Relaxed structures from a DFT study of these cases:
- an O vacancy near the interface of amorphous SiO2 on amorphous InGaZnO4
- an O vacancy with added N near the interface of amorphous SiO2 on amorphous InGaZnO4

They can include metastable forms and reference structures, such as a clean host or a free molecule. Learned potentials proposed many of the starting structures, and made any amorphous part.

A periodic cell (Ga20In20NO149Si35Zn20, charge +2, net moment 1 μB), relaxed in r2SCAN:
245
Lattice="11 0 0 0 11 0 0 0 26.3236" pbc="T T T"
O 6.874 4.574 0.002
O 7.665 10.018 0.125
Si 9.364 10.127 0.06
O 4.74 10.318 0.132
O 9.825 0.58 0.461
Zn 0.494 5.815 0.521
O 1.565 7.51 0.509
O 6.781 1.935 0.555
Zn 8.89 2.162 0.647
Ga 6.315 0.181 0.72
O 2.136 2.544 0.733
O 4.66 3.776 0.659
O 2.07 10.446 0.819
In 5.428 5.845 0.951
O 9.604 6.05 1.001
O 6.706 7.493 1.138
O 10.037 9.06 1.112
Ga 0.91 8.801 1.848
In 8.697 7.601 1.907
Zn 3.021 3.93 1.959
In 1.875 1.059 2.181
O 9.105 3.329 2.16
O 1.115 4.815 2.174
O 6.048 10.848 2.484
Zn 4.575 9.471 2.581
O 4.301 5.499 2.695
O 2.667 8.528 2.804
Ga 10.733 3.715 2.853
O 10.935 7.586 3.098
O 6.008 2.963 3.181
O 0.69 10.324 3.16
O 3.492 0 3.322
O 0.518 2.14 3.387
O 3.176 2.593 3.413
Zn 7.865 2.635 3.414
O 8.171 8.619 3.647
Zn 3.654 7.085 3.707
Ga 5.564 4.625 3.792
Zn 0.834 6.023 3.813
Zn 7.454 10.383 3.771
O 7.024 5.754 3.887
In 5.028 1.304 3.959
O 8.558 0.958 4.126
Ga 2.235 9.895 4.114
O 5.104 8.347 4.169
O 10.384 4.677 4.467
In 10.619 0.691 4.616
Zn 6.827 7.539 4.769
In 9.959 8.286 4.814
O 2.398 6.25 4.942
Ga 2.491 2.262 5.1
O 6.244 0.02 5.239
In 8.43 5.079 5.339
O 1.687 0.617 5.42
O 4.787 4.696 5.47
O 7.34 3.295 5.56
O 2.6 9.104 5.695
Zn 5.046 9.488 5.812
O 10.102 10.047 5.81
O 4.189 1.94 5.878
O 8.604 7.072 5.912
In 7.921 1.288 6.219
O 1.839 3.634 6.191
Zn 10.864 3.775 6.241
Ga 3.12 4.997 6.215
O 0.201 7.187 6.191
O 10.074 1.981 6.252
Ga 1.952 7.584 6.487
Ga 5.706 3.623 6.715
O 6.183 8.096 6.776
O 9.458 4.868 7.291
In 2.039 10.586 7.252
O 3.153 6.445 7.394
O 4.252 10.279 7.444
O 6.199 1.938 7.485
Ga 9.98 6.734 7.53
Ga 4.557 1.108 7.576
O 6.578 5.045 7.656
Zn 9.919 10.023 7.734
Zn 5.3 6.623 7.79
O 7.898 10.746 7.825
O 4.024 3.986 7.923
Ga 7.45 8.865 7.857
Zn 10.469 1.811 8.215
O 1.708 8.673 8.207
O 9.169 8.264 8.328
O 0.347 0.094 8.424
O 2.837 1.364 8.359
O 8.593 2.295 8.49
Ga 7.991 4.1 8.52
Ga 2.477 3.176 8.591
O 0.64 3.354 8.758
O 0.333 6.263 8.872
Ga 7.088 1.189 9.135
O 4.444 7.627 9.313
In 2.307 6.962 9.396
In 4.781 9.656 9.491
O 5.234 0.704 9.566
O 6.77 8.892 9.594
Ga 10.842 4.715 9.724
O 6.628 3.256 9.77
Zn 4.92 4.197 9.902
O 8.974 4.891 9.934
Zn 1.002 9.615 9.885
O 3.187 3.196 10.411
In 3.189 1.149 10.646
O 2.96 10.094 10.582
O 3.539 5.702 10.683
O 10.274 10.087 10.65
In 8.393 9.297 10.77
O 7.842 0.608 10.863
O 6.26 5.806 10.903
Ga 4.896 6.957 11.018
O 1.474 8.025 11.143
O 9.847 2.498 11.336
Ga 8.017 5.758 11.297
Ga 10.423 0.761 11.398
In 7.788 2.699 11.37
O 0.6 4.965 11.428
O 1.218 1.164 11.536
O 8.99 7.258 11.696
Zn 2.544 4.508 11.894
O 4.774 8.486 12.048
In 0.121 6.937 12.287
O 5.966 2.584 12.567
Zn 10.405 3.868 12.631
O 8.158 4.414 12.596
In 2.765 9.138 12.581
O 7.548 9.421 12.7
O 3.67 0.98 12.785
Zn 7.905 0.304 13.14
O 9.924 0.09 13.175
N 2.892 6.218 13.342
Si 5.078 1.489 13.399
In 1.601 1.445 13.545
Ga 5.793 9.213 13.481
O 5.982 0.177 13.642
O 2.559 3.371 13.553
O 2.112 7.179 13.625
Zn 8.52 7.957 13.591
O 10.418 8.446 13.629
O 10.408 5.549 13.739
O 1.341 10.31 13.779
Si 10.754 9.963 14.033
O 10.873 2.583 14.12
O 8.18 1.996 14.214
In 6.904 3.717 14.181
O 6.675 7.805 14.427
O 4.117 9.346 14.445
O 4.793 2.511 14.726
Si 9.537 2.454 15.023
Si 3.336 3.294 14.97
O 6.248 5.263 15.216
Si 9.811 5.44 15.221
O 9.058 3.986 15.425
O 8.615 6.553 15.409
Si 6.949 6.657 15.547
O 10.284 10.103 15.575
O 3.412 4.739 15.659
O 2.482 2.163 15.848
Si 4.121 9.787 16.017
O 9.799 1.56 16.325
O 0.013 5.529 16.26
O 5.437 10.695 16.264
O 2.796 10.654 16.389
O 7.955 10.737 16.668
Si 9.544 10.994 16.695
O 6.532 7.175 17.007
O 4.252 8.554 17.03
Si 2.606 1.086 17.125
Si 6.548 0.166 17.33
Si 3.544 4.915 17.282
O 6.396 1.777 17.538
O 4.588 3.737 17.588
O 2.027 4.748 17.829
Si 0.528 5.383 17.774
Si 5.175 7.503 17.836
O 4.215 6.215 17.912
O 1.272 1.181 17.993
O 3.863 1.353 18.097
O 10.157 10.668 18.14
Si 5.092 2.398 18.288
O 0.552 6.901 18.328
O 10.505 4.441 18.59
O 6.361 10.511 18.785
Si 0.085 0.692 18.992
O 5.691 8.045 19.274
O 10.136 1.938 19.379
O 2.576 8.054 19.637
O 5.429 2.761 19.815
Si 1.132 7.327 19.765
Si 10.32 3.462 19.87
Si 5.801 9.542 19.943
O 0.68 10.954 20.282
O 4.282 9.888 20.392
O 3.142 3.94 20.45
O 0.138 8.364 20.505
O 1.335 5.97 20.606
O 9.044 3.951 20.746
O 0.658 3.468 20.765
Si 4.683 3.728 20.88
Si 3.31 8.718 20.933
O 5.307 5.225 20.962
Si 1.798 4.525 21.136
Si 0.654 9.694 21.298
O 6.679 9.702 21.276
O 4.082 7.543 21.738
O 2.156 9.396 21.838
Si 5.081 6.337 22.128
O 4.794 3 22.306
Si 8.76 3.904 22.341
O 6.538 6.944 22.409
O 10.717 9.995 22.549
O 7.425 3.051 22.637
O 2.013 4.694 22.715
O 8.947 8.053 22.846
Si 6.678 10.325 22.797
O 5.998 0.792 22.86
O 10.104 3.342 23.035
O 8.578 5.397 23.007
Si 6.034 2.372 23.134
O 8.245 10.593 23.13
Si 7.914 6.876 23.221
O 4.456 5.56 23.43
Si 9.425 9.528 23.367
Si 2.981 5.059 23.943
O 5.997 9.332 23.851
Si 10.568 3.423 24.592
O 5.76 2.732 24.682
O 2.394 6.356 24.733
O 0.759 2.355 24.808
O 3.004 3.71 24.848
O 7.634 6.929 24.828
O 9.781 9.522 24.936
O 10.914 4.928 25.143
O 2.852 9.105 25.086
O 3.003 0.935 25.157
Si 2.254 2.381 25.443
O 9.145 3.174 25.371
In 6.228 8.447 25.642
In 8.723 5.267 25.674
Si 2.776 7.593 25.714
Si 3.151 10.487 25.919
Si 5.967 3.211 26.206
O 4.327 7.31 26.212

A periodic cell (Ga20In20NO149Si35Zn20, charge +3), relaxed in r2SCAN:
245
Lattice="11 0 0 0 11 0 0 0 26.3236" pbc="T T T"
O 6.892 4.569 0.008
Si 9.373 10.119 0.078
O 7.674 10.011 0.158
O 4.745 10.307 0.15
O 9.848 0.564 0.493
Zn 0.497 5.816 0.52
O 1.578 7.502 0.518
O 6.793 1.929 0.554
Zn 8.914 2.15 0.57
Ga 6.317 0.174 0.733
O 2.144 2.539 0.735
O 4.681 3.763 0.661
O 2.075 10.431 0.826
In 5.435 5.832 0.95
O 9.604 6.043 1.004
O 6.694 7.493 1.148
O 10.048 9.047 1.125
Ga 0.921 8.793 1.846
In 8.685 7.6 1.887
Zn 3.033 3.914 1.957
O 9.133 3.309 2.103
In 1.875 1.049 2.175
O 1.123 4.804 2.174
O 6.044 10.851 2.502
Zn 4.575 9.467 2.597
O 4.31 5.481 2.703
Ga 10.743 3.699 2.832
O 2.682 8.519 2.818
O 10.957 7.575 3.103
O 6.021 2.934 3.227
O 0.692 10.316 3.158
Zn 7.864 2.561 3.267
O 3.483 10.994 3.334
O 0.523 2.13 3.39
O 3.18 2.591 3.43
O 8.166 8.607 3.64
Zn 3.666 7.071 3.709
Ga 5.557 4.6 3.811
Zn 0.846 6.006 3.803
Zn 7.441 10.365 3.791
O 7.014 5.73 3.883
In 5.013 1.286 3.989
O 8.539 0.962 4.127
Ga 2.228 9.887 4.121
O 5.108 8.339 4.202
O 10.378 4.654 4.45
In 10.608 0.68 4.603
Zn 6.825 7.516 4.774
In 9.953 8.262 4.798
O 2.402 6.239 4.949
Ga 2.473 2.251 5.108
O 6.238 0.004 5.261
In 8.433 5.046 5.303
O 1.664 0.609 5.436
O 4.777 4.673 5.487
O 7.306 3.322 5.661
O 2.572 9.1 5.707
O 10.101 10.028 5.781
O 4.155 1.898 5.897
O 8.588 7.039 5.877
Zn 5.044 9.466 5.857
In 7.901 1.313 6.216
O 10.07 1.973 6.238
O 1.825 3.634 6.196
Zn 10.854 3.766 6.227
Ga 3.119 4.992 6.241
O 0.188 7.152 6.179
Ga 1.937 7.564 6.458
Ga 5.687 3.63 6.76
O 6.172 8.071 6.826
O 9.441 4.862 7.291
In 2.015 10.57 7.264
O 3.145 6.466 7.401
O 6.147 1.917 7.508
Ga 9.957 6.725 7.512
O 4.227 10.227 7.492
Ga 4.523 1.056 7.59
Zn 9.9 10.022 7.697
O 6.506 5.039 7.774
O 7.888 10.742 7.792
O 3.983 3.985 7.925
Zn 5.281 6.656 7.908
Ga 7.45 8.87 7.869
Zn 10.448 1.805 8.203
O 1.635 8.67 8.208
O 9.172 8.264 8.272
O 0.308 0.084 8.437
O 2.8 1.344 8.363
O 8.572 2.295 8.438
Ga 7.978 4.09 8.524
Ga 2.462 3.155 8.607
O 0.626 3.342 8.779
O 0.284 6.274 8.89
Ga 7.049 1.204 9.109
In 2.262 6.994 9.371
O 4.405 7.604 9.443
O 5.185 0.67 9.589
O 6.793 8.876 9.605
In 4.795 9.613 9.603
Ga 10.807 4.711 9.714
O 6.632 3.208 9.797
Zn 4.941 4.208 9.873
O 8.937 4.894 9.944
Zn 0.942 9.61 9.889
O 3.218 3.143 10.408
O 3.377 5.631 10.54
In 3.179 1.119 10.649
O 2.875 10.086 10.566
O 10.25 10.072 10.723
O 7.79 0.582 10.76
In 8.308 9.428 10.843
O 6.132 5.761 10.931
Ga 4.738 6.892 11.226
O 1.441 8.017 11.198
Ga 7.909 5.726 11.287
O 9.8 2.457 11.374
In 7.746 2.608 11.419
O 0.565 4.938 11.423
Ga 10.428 0.747 11.457
O 1.212 1.178 11.578
O 8.883 7.243 11.695
Zn 2.532 4.407 11.852
O 4.848 8.7 11.936
In 0 6.919 12.18
O 5.95 2.562 12.598
Zn 10.363 3.864 12.63
O 8.114 4.391 12.595
In 2.803 9.215 12.566
O 3.666 0.93 12.802
N 3.512 6.204 12.77
O 7.61 9.486 12.835
O 9.947 0.087 13.248
O 2.696 6.999 13.251
Si 5.057 1.477 13.431
Ga 5.79 9.24 13.483
Zn 7.956 0.257 13.552
In 1.587 1.437 13.592
O 2.529 3.353 13.552
Zn 8.517 7.911 13.595
O 10.45 8.412 13.62
O 5.98 0.19 13.725
O 10.401 5.57 13.718
O 1.359 10.289 13.796
O 10.868 2.61 14.125
Si 10.779 9.923 14.061
In 6.872 3.724 14.196
O 8.186 2.04 14.302
O 6.581 7.701 14.299
O 4.114 9.331 14.455
O 4.76 2.518 14.734
Si 3.309 3.314 14.972
Si 9.568 2.504 15.076
Si 9.813 5.495 15.21
O 6.25 5.226 15.304
O 8.584 6.592 15.339
O 9.096 4.033 15.466
Si 6.908 6.665 15.509
O 3.384 4.793 15.597
O 10.303 10.063 15.604
O 2.453 2.19 15.861
Si 4.105 9.779 16.029
O 9.863 1.555 16.328
O 0.002 5.659 16.25
O 5.45 10.635 16.296
O 2.797 10.686 16.358
O 7.968 10.783 16.601
Si 9.569 10.995 16.704
O 6.514 7.285 16.932
O 4.173 8.543 17.045
Si 2.598 1.098 17.133
Si 3.54 4.943 17.233
Si 6.565 0.168 17.326
O 6.377 1.778 17.5
O 4.52 3.698 17.485
O 2.024 4.821 17.785
Si 0.524 5.457 17.762
Si 5.171 7.53 17.819
O 4.287 6.188 17.887
O 1.265 1.167 18.002
O 3.861 1.342 18.102
Si 5.077 2.413 18.25
O 10.134 10.683 18.166
O 0.554 6.957 18.353
O 10.509 4.484 18.553
O 6.445 10.524 18.79
Si 0.068 0.718 19.01
O 5.713 8.067 19.246
O 10.126 1.984 19.348
O 2.6 8.077 19.646
O 5.44 2.84 19.75
Si 10.327 3.507 19.84
Si 1.151 7.362 19.79
Si 5.842 9.556 19.935
O 0.645 0.005 20.317
O 3.158 3.974 20.439
O 4.319 9.918 20.36
O 0.168 8.402 20.535
O 1.351 5.999 20.62
O 0.674 3.495 20.718
O 9.066 4.006 20.731
Si 4.704 3.773 20.854
O 5.316 5.273 20.948
Si 3.341 8.764 20.928
Si 1.809 4.544 21.128
Si 0.676 9.736 21.323
O 6.702 9.696 21.281
O 4.11 7.595 21.746
O 2.197 9.468 21.825
Si 5.088 6.368 22.128
O 4.84 3.022 22.267
Si 8.788 3.93 22.326
O 6.549 6.958 22.43
O 7.465 3.059 22.619
O 10.758 10.003 22.596
O 2.012 4.68 22.714
O 6.027 0.807 22.837
Si 6.704 10.337 22.796
O 8.965 8.063 22.854
O 10.145 3.374 23.005
O 8.591 5.409 23.024
Si 6.068 2.388 23.108
O 8.271 10.605 23.128
Si 7.929 6.891 23.23
O 4.45 5.574 23.414
Si 9.445 9.536 23.38
Si 2.985 5.056 23.936
O 6.019 9.361 23.865
Si 10.59 3.434 24.566
O 5.789 2.743 24.662
O 2.394 6.347 24.737
O 0.77 2.359 24.805
O 3.02 3.706 24.846
O 7.649 6.942 24.84
O 9.78 9.519 24.954
O 10.923 4.93 25.149
O 2.862 9.096 25.092
O 3.011 0.928 25.168
O 9.151 3.176 25.318
Si 2.266 2.378 25.441
In 6.23 8.445 25.642
In 8.735 5.267 25.66
Si 2.785 7.582 25.715
Si 3.158 10.477 25.924
Si 5.983 3.207 26.192
O 4.335 7.296 26.211

A periodic cell (Ga20In20NO149Si35Zn20, charge +4, net moment 1 μB), relaxed in r2SCAN:
245
Lattice="11 0 0 0 11 0 0 0 26.3236" pbc="T T T"
O 6.906 4.572 0.003
O 7.687 10.018 0.148
Si 9.388 10.129 0.066
O 4.732 10.307 0.204
O 9.861 0.567 0.513
Zn 0.512 5.822 0.494
O 1.594 7.504 0.517
O 6.808 1.937 0.558
Zn 8.93 2.157 0.57
Ga 6.334 0.182 0.722
O 2.147 2.539 0.736
O 4.695 3.771 0.665
O 2.059 10.423 0.822
In 5.455 5.842 0.93
O 9.621 6.041 1.002
O 10.065 9.05 1.108
O 6.712 7.504 1.151
Ga 0.934 8.818 1.817
Zn 3.06 3.923 1.931
In 8.707 7.606 1.88
O 9.189 3.292 2.122
In 1.884 1.052 2.167
O 1.155 4.819 2.164
Zn 4.578 9.498 2.534
O 6.068 10.876 2.498
O 4.342 5.506 2.698
Ga 10.791 3.71 2.84
O 2.695 8.537 2.805
O 10.975 7.606 3.105
O 6.066 2.961 3.231
O 0.71 10.341 3.16
O 3.494 0.013 3.331
Zn 7.903 2.575 3.282
O 3.235 2.63 3.425
O 0.606 2.17 3.453
O 8.197 8.619 3.645
Zn 3.688 7.094 3.681
Ga 5.593 4.629 3.792
Zn 0.881 6.039 3.756
Zn 7.466 10.378 3.771
O 7.056 5.751 3.881
In 5.04 1.308 3.957
O 8.578 0.962 4.133
Ga 2.249 9.884 4.113
O 5.124 8.37 4.168
O 10.425 4.681 4.458
In 10.644 0.682 4.6
Zn 6.841 7.536 4.738
In 9.98 8.273 4.809
O 2.419 6.262 4.936
Ga 2.49 2.261 5.073
O 6.263 0.032 5.247
In 8.472 5.073 5.301
O 1.706 0.621 5.438
O 4.827 4.734 5.485
O 7.358 3.337 5.654
O 2.544 9.093 5.712
Zn 5.084 9.49 5.804
O 10.158 10.034 5.805
O 4.191 1.957 5.876
O 8.609 7.062 5.909
In 7.938 1.319 6.207
O 10.126 1.984 6.228
Zn 10.89 3.779 6.209
Ga 3.146 5.023 6.178
O 0.201 7.171 6.219
O 1.892 3.621 6.272
Ga 1.947 7.562 6.502
Ga 5.724 3.629 6.725
O 6.166 8.072 6.806
In 2.01 10.569 7.244
O 9.491 4.87 7.299
O 3.107 6.409 7.435
O 4.236 10.254 7.426
Ga 4.543 1.084 7.539
O 6.182 1.915 7.484
Ga 9.962 6.742 7.532
Zn 9.886 10.031 7.709
O 6.559 5.022 7.763
Zn 5.295 6.599 7.815
O 7.887 10.717 7.786
O 4.082 3.991 7.941
Ga 7.446 8.844 7.865
Zn 10.491 1.806 8.186
O 2.817 1.365 8.332
O 9.165 8.267 8.323
O 1.711 8.669 8.264
O 0.326 0.073 8.445
O 8.607 2.266 8.389
Ga 2.474 3.189 8.448
Ga 8.028 4.062 8.49
O 0.651 3.35 8.772
O 0.297 6.31 8.95
Ga 7.073 1.192 9.083
O 4.413 7.574 9.35
In 2.272 6.981 9.462
In 4.764 9.624 9.459
O 5.185 0.681 9.553
O 6.749 8.86 9.603
Ga 10.811 4.708 9.695
O 6.706 3.153 9.784
Zn 5.027 4.098 9.825
O 8.95 4.883 9.921
Zn 0.955 9.619 9.88
O 3.237 3.236 10.328
O 2.928 10.117 10.532
In 3.186 1.18 10.583
O 7.81 0.55 10.728
O 10.264 10.048 10.724
In 8.309 9.405 10.813
O 6.132 5.693 10.889
O 3.311 5.881 10.997
Ga 4.837 6.935 11.063
O 9.816 2.446 11.346
Ga 7.92 5.686 11.262
O 1.473 8.068 11.308
Ga 10.438 0.735 11.438
In 7.762 2.551 11.438
O 0.533 4.939 11.42
O 1.232 1.181 11.556
O 8.852 7.225 11.687
Zn 2.441 4.335 11.762
O 4.77 8.524 12.031
In 10.964 6.939 12.176
In 2.802 9.367 12.545
O 5.943 2.544 12.572
Zn 10.312 3.875 12.62
O 8.116 4.363 12.574
O 3.649 0.93 12.765
O 7.565 9.456 12.792
O 9.918 0.095 13.223
Si 5.047 1.462 13.407
Zn 7.931 0.218 13.539
O 2.557 3.408 13.517
Ga 5.772 9.201 13.499
In 1.571 1.476 13.583
Zn 8.492 7.91 13.605
O 10.405 8.433 13.606
O 5.954 0.164 13.694
O 10.374 5.579 13.714
O 3.121 6.431 13.712
N 2.242 7.158 13.662
O 1.327 10.332 13.792
Si 10.75 9.94 14.049
O 10.854 2.623 14.108
In 6.871 3.705 14.191
O 8.176 2.019 14.264
O 6.594 7.736 14.367
O 4.08 9.346 14.437
O 4.757 2.507 14.709
Si 3.313 3.307 14.956
Si 9.55 2.49 15.056
O 6.215 5.235 15.233
Si 9.797 5.478 15.213
O 9.062 4.018 15.437
O 8.572 6.572 15.365
Si 6.901 6.644 15.536
O 3.368 4.76 15.633
O 10.278 10.069 15.59
O 2.441 2.153 15.792
Si 4.091 9.772 16.026
O 0.003 5.605 16.24
O 9.838 1.551 16.311
O 5.432 10.634 16.281
O 2.774 10.659 16.363
O 7.947 10.774 16.591
Si 9.547 10.992 16.7
O 6.496 7.2 16.977
O 4.184 8.507 16.999
Si 2.574 1.085 17.109
Si 6.547 0.155 17.324
Si 3.518 4.911 17.274
O 6.363 1.764 17.503
O 4.541 3.7 17.502
O 1.998 4.756 17.799
Si 0.509 5.422 17.767
Si 5.145 7.501 17.835
O 4.223 6.185 17.914
O 1.235 1.181 17.961
O 3.836 1.348 18.07
O 10.119 10.682 18.156
Si 5.067 2.397 18.26
O 0.566 6.931 18.329
O 10.475 4.474 18.556
O 6.42 10.505 18.782
Si 0.06 0.716 18.996
O 5.681 8.06 19.251
O 10.117 1.973 19.352
O 2.594 8.07 19.634
O 5.416 2.804 19.767
Si 10.311 3.497 19.848
Si 1.145 7.353 19.772
Si 5.819 9.55 19.941
O 0.668 10.992 20.282
O 3.15 3.973 20.438
O 4.298 9.915 20.363
O 0.154 8.397 20.501
O 1.34 5.994 20.612
O 0.664 3.494 20.716
O 9.05 3.993 20.737
Si 4.693 3.761 20.862
O 5.317 5.258 20.945
Si 3.327 8.75 20.925
Si 1.799 4.542 21.127
Si 0.665 9.727 21.297
O 6.683 9.692 21.282
O 4.105 7.582 21.736
O 2.175 9.441 21.822
Si 5.088 6.36 22.122
O 4.824 3.022 22.28
Si 8.779 3.922 22.333
O 6.547 6.956 22.427
O 7.453 3.059 22.631
O 10.733 10.015 22.554
O 2.008 4.68 22.713
O 6.01 0.807 22.835
Si 6.686 10.337 22.797
O 8.964 8.064 22.853
O 10.139 3.364 23.005
O 8.593 5.404 23.03
Si 6.056 2.385 23.113
O 8.252 10.601 23.132
Si 7.93 6.888 23.224
O 4.452 5.57 23.411
Si 9.439 9.544 23.365
Si 2.987 5.051 23.932
O 5.994 9.37 23.873
Si 10.595 3.429 24.561
O 5.782 2.733 24.671
O 2.402 6.341 24.742
O 0.774 2.353 24.806
O 3.023 3.704 24.848
O 7.654 6.943 24.837
O 9.796 9.544 24.937
O 10.932 4.928 25.137
O 2.874 9.097 25.091
O 3.019 0.924 25.179
O 9.159 3.179 25.324
Si 2.269 2.376 25.438
In 8.749 5.273 25.648
In 6.252 8.443 25.633
Si 2.799 7.581 25.709
Si 3.158 10.473 25.928
Si 5.995 3.211 26.191
O 4.351 7.303 26.207

A periodic cell (Ga20In20NO149Si35Zn20, charge +3, net moment 2 μB), relaxed in r2SCAN:
245
Lattice="11 0 0 0 11 0 0 0 26.3236" pbc="T T T"
O 6.889 4.573 0.009
O 7.672 10.017 0.144
Si 9.371 10.132 0.068
O 4.729 10.309 0.166
O 9.836 0.576 0.5
O 6.782 1.934 0.545
Zn 0.497 5.815 0.514
O 1.576 7.503 0.517
Zn 8.899 2.162 0.601
Ga 6.314 0.179 0.719
O 2.137 2.542 0.73
O 4.67 3.778 0.651
O 2.059 10.433 0.822
In 5.434 5.841 0.943
O 9.605 6.042 1.004
O 6.701 7.497 1.144
O 10.048 9.054 1.109
Ga 0.918 8.805 1.835
Zn 3.031 3.924 1.943
In 8.695 7.606 1.885
O 9.132 3.308 2.138
In 1.869 1.055 2.172
O 1.123 4.812 2.176
O 6.042 10.862 2.489
Zn 4.564 9.482 2.566
O 4.308 5.499 2.696
Ga 10.746 3.71 2.848
O 2.672 8.53 2.81
O 10.948 7.589 3.099
O 6.015 2.957 3.2
O 0.689 10.328 3.16
O 3.48 0.002 3.332
Zn 7.864 2.604 3.34
O 0.547 2.15 3.416
O 3.19 2.601 3.413
O 8.171 8.618 3.636
Zn 3.658 7.086 3.702
Ga 5.558 4.62 3.798
Zn 0.844 6.024 3.799
Zn 7.444 10.378 3.765
O 7.018 5.745 3.888
In 5.016 1.303 3.963
O 8.55 0.959 4.121
Ga 2.228 9.889 4.12
O 5.103 8.356 4.176
O 10.382 4.674 4.462
In 10.615 0.683 4.603
Zn 6.824 7.535 4.752
In 9.956 8.276 4.802
O 2.398 6.256 4.947
Ga 2.469 2.259 5.083
O 6.238 0.022 5.237
In 8.429 5.067 5.323
O 1.678 0.614 5.433
O 4.78 4.704 5.48
O 7.32 3.309 5.598
O 2.562 9.098 5.708
Zn 5.051 9.49 5.819
O 10.108 10.037 5.796
O 4.165 1.943 5.881
O 8.592 7.062 5.891
In 7.911 1.304 6.204
O 10.076 1.976 6.233
O 1.835 3.631 6.195
Zn 10.858 3.77 6.232
Ga 3.109 4.999 6.211
O 0.19 7.183 6.194
Ga 1.938 7.574 6.501
Ga 5.687 3.62 6.724
O 6.166 8.082 6.792
O 9.454 4.87 7.29
In 2.01 10.575 7.257
O 3.122 6.428 7.419
O 4.228 10.265 7.445
O 6.165 1.919 7.476
Ga 9.965 6.733 7.519
Ga 4.518 1.098 7.572
O 6.544 5.036 7.692
Zn 9.892 10.016 7.712
Zn 5.276 6.613 7.796
O 7.877 10.725 7.783
O 4.015 3.986 7.94
Ga 7.438 8.85 7.864
Zn 10.449 1.794 8.196
O 1.693 8.668 8.234
O 9.159 8.258 8.303
O 0.314 0.075 8.432
O 2.797 1.36 8.362
O 8.569 2.287 8.421
Ga 7.965 4.081 8.517
Ga 2.459 3.175 8.574
O 0.619 3.342 8.729
O 0.324 6.269 8.878
Ga 7.054 1.187 9.083
O 4.422 7.615 9.323
In 2.286 6.976 9.436
In 4.766 9.651 9.503
O 5.174 0.706 9.553
O 6.757 8.875 9.6
Ga 10.799 4.703 9.674
O 6.627 3.212 9.775
Zn 4.928 4.17 9.93
O 8.942 4.887 9.911
Zn 0.965 9.604 9.902
O 3.17 3.225 10.401
In 3.175 1.167 10.649
O 2.934 10.105 10.58
O 7.764 0.553 10.735
O 10.249 10.074 10.691
O 3.466 5.779 10.825
In 8.322 9.389 10.817
O 6.206 5.762 10.88
Ga 4.893 6.972 11.028
O 1.452 8.046 11.197
Ga 7.975 5.714 11.287
O 9.78 2.423 11.353
In 7.726 2.576 11.399
O 0.506 4.896 11.384
Ga 10.437 0.731 11.451
O 1.216 1.183 11.567
O 8.926 7.236 11.689
Zn 2.445 4.507 11.901
O 4.843 8.56 11.984
In 0.07 6.876 12.251
O 5.941 2.572 12.581
Zn 10.316 3.838 12.611
O 8.103 4.351 12.563
In 2.808 9.17 12.571
O 3.67 0.95 12.788
O 7.607 9.456 12.798
O 9.951 0.069 13.233
Si 5.067 1.473 13.418
N 2.028 6.273 13.365
Zn 7.965 0.237 13.5
O 2.579 3.367 13.528
Ga 5.811 9.213 13.487
In 1.602 1.446 13.584
Zn 8.538 7.896 13.592
O 10.453 8.405 13.63
O 5.998 0.186 13.676
O 10.265 5.527 13.704
O 2.775 7.209 13.688
O 1.365 10.293 13.783
O 10.87 2.604 14.116
Si 10.79 9.916 14.059
In 6.891 3.705 14.197
O 8.193 2.011 14.282
O 6.637 7.723 14.341
O 4.149 9.398 14.43
O 4.783 2.503 14.735
Si 3.336 3.313 14.959
Si 9.568 2.478 15.069
Si 9.783 5.454 15.227
O 6.251 5.231 15.262
O 8.591 6.572 15.421
O 9.064 3.992 15.485
Si 6.923 6.653 15.535
O 3.414 4.781 15.601
O 10.309 10.057 15.6
O 2.461 2.19 15.831
Si 4.127 9.806 16.011
O 0.017 5.589 16.223
O 9.871 1.538 16.323
O 2.81 10.696 16.349
O 5.466 10.669 16.287
O 7.98 10.77 16.632
Si 9.58 10.98 16.707
O 6.501 7.243 16.96
O 4.197 8.561 17.014
Si 2.608 1.109 17.116
Si 3.547 4.94 17.235
Si 6.575 0.178 17.335
O 6.402 1.79 17.513
O 4.567 3.731 17.505
Si 0.534 5.423 17.742
O 2.029 4.776 17.775
Si 5.153 7.534 17.819
O 4.237 6.215 17.893
O 1.277 1.183 17.988
O 3.872 1.369 18.079
O 10.164 10.672 18.163
Si 5.096 2.425 18.253
O 0.572 6.931 18.315
O 10.512 4.472 18.552
O 6.421 10.536 18.798
Si 0.09 0.716 19.001
O 5.689 8.077 19.247
O 10.138 1.971 19.351
O 2.597 8.075 19.629
O 5.439 2.825 19.766
Si 10.329 3.497 19.84
Si 1.148 7.356 19.757
Si 5.82 9.563 19.939
O 0.681 -0.001 20.301
O 3.156 3.981 20.434
O 4.298 9.92 20.372
O 0.157 8.4 20.49
O 1.342 6 20.602
O 0.672 3.495 20.725
O 9.063 3.991 20.727
Si 4.699 3.769 20.856
Si 3.328 8.75 20.923
O 5.322 5.264 20.952
Si 1.806 4.551 21.12
Si 0.668 9.723 21.298
O 6.683 9.697 21.284
O 4.101 7.581 21.736
O 2.175 9.431 21.827
Si 5.086 6.364 22.127
O 4.821 3.022 22.272
Si 8.779 3.926 22.322
O 6.542 6.965 22.433
O 7.449 3.064 22.616
O 10.735 10.005 22.557
O 2.01 4.696 22.705
O 6.013 0.811 22.841
Si 6.688 10.34 22.797
O 8.96 8.066 22.854
O 10.127 3.364 23.012
O 8.589 5.41 23.01
Si 6.054 2.391 23.108
O 8.255 10.606 23.127
Si 7.927 6.889 23.225
O 4.45 5.574 23.417
Si 9.437 9.543 23.367
Si 2.982 5.056 23.932
O 6.001 9.369 23.87
Si 10.578 3.427 24.571
O 5.778 2.753 24.66
O 2.394 6.344 24.742
O 0.76 2.353 24.804
O 3.01 3.703 24.836
O 7.65 6.938 24.836
O 9.787 9.545 24.939
O 10.918 4.926 25.145
O 2.854 9.098 25.09
O 3.004 0.927 25.167
O 9.145 3.174 25.336
Si 2.257 2.378 25.436
In 6.237 8.443 25.637
In 8.733 5.267 25.66
Si 2.782 7.584 25.714
Si 3.147 10.477 25.923
Si 5.975 3.215 26.189
O 4.334 7.305 26.21
